Relaxed structures from a DFT study of W(CH2)(CH3) adsorbed on Si-terminated tetragonal WSi2(112)

They can include metastable forms and reference structures, such as a clean host or a free molecule. Learned potentials proposed many of the starting structures, and made any amorphous part.

A slab (C2H5Si60W25), relaxed in rev-vdW-DF2 with the first 48 atoms held:
92
Lattice="12.8777 0 0 -3.2607 9.6582 0 0 0 25" pbc="T T F"
Si 3.079 3.092 6
Si 9.518 3.092 6
Si -0.154 6.311 6
Si 6.285 6.311 6
Si 3.051 9.531 6
Si 9.49 9.531 6
Si 5.51 2.3 6.67
Si 11.949 2.3 6.67
Si 2.276 5.519 6.67
Si 8.715 5.519 6.67
Si -0.957 8.739 6.67
Si 5.482 8.739 6.67
W 1.479 1.485 7.322
W 7.918 1.485 7.322
W 4.685 4.705 7.322
W 11.124 4.705 7.322
W 1.451 7.924 7.322
W 7.89 7.924 7.322
Si 3.887 0.671 7.973
Si 10.326 0.671 7.973
Si 0.654 3.89 7.973
Si 7.093 3.89 7.973
Si 3.86 7.109 7.973
Si 10.299 7.109 7.973
Si 3.085 3.098 8.643
Si 9.524 3.098 8.643
Si -0.148 6.317 8.643
Si 6.29 6.317 8.643
Si 3.057 9.537 8.643
Si 9.496 9.537 8.643
W 5.493 2.283 9.294
W 11.932 2.283 9.294
W 2.26 5.503 9.294
W 8.699 5.503 9.294
W -0.973 8.722 9.294
W 5.465 8.722 9.294
Si 1.462 1.468 9.946
Si 7.901 1.468 9.946
Si 4.668 4.688 9.946
Si 11.107 4.688 9.946
Si 1.435 7.907 9.946
Si 7.874 7.907 9.946
Si 3.893 0.676 10.616
Si 10.332 0.676 10.616
Si 0.66 3.896 10.616
Si 7.099 3.896 10.616
Si 3.866 7.115 10.616
Si 10.304 7.115 10.616
W 3.078 3.111 11.287
W 9.509 3.087 11.273
W -0.156 6.305 11.259
W 6.29 6.3 11.267
W 3.045 9.524 11.32
W 9.496 9.524 11.289
Si 5.499 2.301 11.873
Si 11.936 2.297 11.872
Si 2.257 5.522 11.891
Si 8.707 5.524 11.876
Si -0.955 8.728 11.877
Si 5.487 8.717 11.883
Si 1.432 7.899 12.609
Si 1.468 1.443 12.729
Si 7.914 1.468 12.715
Si 4.676 4.692 12.747
Si 11.11 4.657 12.739
Si 7.872 7.885 12.813
W 3.909 0.714 13.159
W 10.351 0.7 13.184
W 0.679 3.905 13.17
W 7.117 3.923 13.186
W 3.869 7.124 13.189
W 10.361 7.132 13.199
Si 3.057 3.003 13.892
Si 9.523 3.034 13.891
Si -0.144 6.228 13.909
Si 6.274 6.293 13.893
Si 9.495 9.484 13.901
Si 3.008 9.47 14.025
Si 5.672 2.261 14.347
Si -0.688 2.198 14.366
Si 8.965 5.406 14.369
Si -0.751 8.64 14.389
Si 5.532 8.782 14.37
Si 2.574 5.293 14.485
W 1.517 7.795 15.194
C 2.191 6.019 16.168
H 1.409 5.484 16.733
H 4.304 0.484 16.753
H 3.114 6.178 16.753
C 1.318 9.087 16.871
H 2.346 9.036 17.292
H 0.626 8.619 17.598

A slab (C2H5Si60W25), relaxed in rev-vdW-DF2 with the first 48 atoms held:
92
Lattice="12.8777 0 0 -3.2607 9.6582 0 0 0 25" pbc="T T F"
Si 3.079 3.092 6
Si 9.518 3.092 6
Si -0.154 6.311 6
Si 6.285 6.311 6
Si 3.051 9.531 6
Si 9.49 9.531 6
Si 5.51 2.3 6.67
Si 11.949 2.3 6.67
Si 2.276 5.519 6.67
Si 8.715 5.519 6.67
Si -0.957 8.739 6.67
Si 5.482 8.739 6.67
W 1.479 1.485 7.322
W 7.918 1.485 7.322
W 4.685 4.705 7.322
W 11.124 4.705 7.322
W 1.451 7.924 7.322
W 7.89 7.924 7.322
Si 3.887 0.671 7.973
Si 10.326 0.671 7.973
Si 0.654 3.89 7.973
Si 7.093 3.89 7.973
Si 3.86 7.109 7.973
Si 10.299 7.109 7.973
Si 3.085 3.098 8.643
Si 9.524 3.098 8.643
Si -0.148 6.317 8.643
Si 6.29 6.317 8.643
Si 3.057 9.537 8.643
Si 9.496 9.537 8.643
W 5.493 2.283 9.294
W 11.932 2.283 9.294
W 2.26 5.503 9.294
W 8.699 5.503 9.294
W -0.973 8.722 9.294
W 5.465 8.722 9.294
Si 1.462 1.468 9.946
Si 7.901 1.468 9.946
Si 4.668 4.688 9.946
Si 11.107 4.688 9.946
Si 1.435 7.907 9.946
Si 7.874 7.907 9.946
Si 3.893 0.676 10.616
Si 10.332 0.676 10.616
Si 0.66 3.896 10.616
Si 7.099 3.896 10.616
Si 3.866 7.115 10.616
Si 10.304 7.115 10.616
W 3.088 3.087 11.264
W 9.514 3.087 11.257
W -0.163 6.304 11.319
W 6.287 6.324 11.295
W 3.043 9.527 11.278
W 9.48 9.537 11.283
Si 5.503 2.292 11.872
Si 11.952 2.295 11.88
Si 2.27 5.512 11.876
Si 8.715 5.5 11.891
Si -0.981 8.746 11.881
Si 5.481 8.736 11.879
Si 11.097 4.682 12.607
Si 7.875 1.475 12.725
Si 4.647 4.678 12.746
Si 1.438 7.912 12.715
Si 1.447 1.465 12.798
Si 7.873 7.926 12.768
W 3.914 0.707 13.185
W 10.354 0.723 13.2
W 0.705 3.91 13.156
W 7.109 3.911 13.168
W 3.876 7.146 13.188
W 10.316 7.109 13.19
Si 3.053 3.089 13.882
Si 9.445 3.096 13.904
Si 6.19 6.298 13.896
Si 2.995 9.535 13.894
Si 9.497 9.511 13.901
Si -0.193 6.249 14.022
Si 5.488 2.455 14.38
Si 11.869 2.481 14.39
Si 2.333 5.566 14.371
Si -0.81 8.696 14.362
Si 5.365 9.013 14.371
Si 8.486 5.803 14.481
W 11.004 4.762 15.189
C 9.219 5.42 16.16
H 8.691 4.633 16.725
H 9.375 6.34 16.749
H 0.468 4.292 16.764
C -0.59 4.564 16.871
H -0.646 5.596 17.285
H -1.063 3.876 17.598

A slab (C2H5Si60W25), relaxed in rev-vdW-DF2 with the first 48 atoms held:
92
Lattice="12.8777 0 0 -3.2607 9.6582 0 0 0 25" pbc="T T F"
Si 3.079 3.092 6
Si 9.518 3.092 6
Si -0.154 6.311 6
Si 6.285 6.311 6
Si 3.051 9.531 6
Si 9.49 9.531 6
Si 5.51 2.3 6.67
Si 11.949 2.3 6.67
Si 2.276 5.519 6.67
Si 8.715 5.519 6.67
Si -0.957 8.739 6.67
Si 5.482 8.739 6.67
W 1.479 1.485 7.322
W 7.918 1.485 7.322
W 4.685 4.705 7.322
W 11.124 4.705 7.322
W 1.451 7.924 7.322
W 7.89 7.924 7.322
Si 3.887 0.671 7.973
Si 10.326 0.671 7.973
Si 0.654 3.89 7.973
Si 7.093 3.89 7.973
Si 3.86 7.109 7.973
Si 10.299 7.109 7.973
Si 3.085 3.098 8.643
Si 9.524 3.098 8.643
Si -0.148 6.317 8.643
Si 6.29 6.317 8.643
Si 3.057 9.537 8.643
Si 9.496 9.537 8.643
W 5.493 2.283 9.294
W 11.932 2.283 9.294
W 2.26 5.503 9.294
W 8.699 5.503 9.294
W -0.973 8.722 9.294
W 5.465 8.722 9.294
Si 1.462 1.468 9.946
Si 7.901 1.468 9.946
Si 4.668 4.688 9.946
Si 11.107 4.688 9.946
Si 1.435 7.907 9.946
Si 7.874 7.907 9.946
Si 3.893 0.676 10.616
Si 10.332 0.676 10.616
Si 0.66 3.896 10.616
Si 7.099 3.896 10.616
Si 3.866 7.115 10.616
Si 10.304 7.115 10.616
W 3.077 3.091 11.244
W 9.511 3.089 11.274
W -0.142 6.304 11.278
W 6.276 6.309 11.262
W 3.053 9.541 11.281
W 9.488 9.529 11.267
Si 5.497 2.292 11.894
Si 11.947 2.3 11.882
Si 2.27 5.517 11.902
Si 8.691 5.513 11.883
Si -0.961 8.731 11.87
Si 5.477 8.721 11.884
Si 4.66 4.717 12.536
Si 7.867 7.912 12.725
Si 1.459 1.44 12.766
Si 7.88 1.502 12.784
Si 11.097 4.671 12.795
Si 1.456 7.866 12.788
W 3.918 0.656 13.165
W 10.349 0.716 13.175
W 0.702 3.913 13.194
W 7.052 3.966 13.231
W 3.928 7.137 13.215
W 10.327 7.141 13.173
Si 3.121 3.009 13.832
Si 9.489 3.088 13.899
Si -0.158 6.268 13.887
Si 3.038 9.507 13.883
Si 9.482 9.487 13.877
Si 8.763 5.579 14.341
Si 6.287 6.358 14.349
Si -0.756 2.242 14.39
Si -0.789 8.68 14.369
Si 5.532 8.831 14.358
Si 2.454 5.384 14.457
Si 5.529 2.215 14.586
W 4.748 4.57 15.03
C 5.226 2.867 16.326
C 6.147 6.138 16.339
H 5.847 7.124 16.724
H 4.382 2.341 16.801
H 5.399 5.418 16.814
H 7.106 5.83 16.783
H 6.086 2.936 17.008
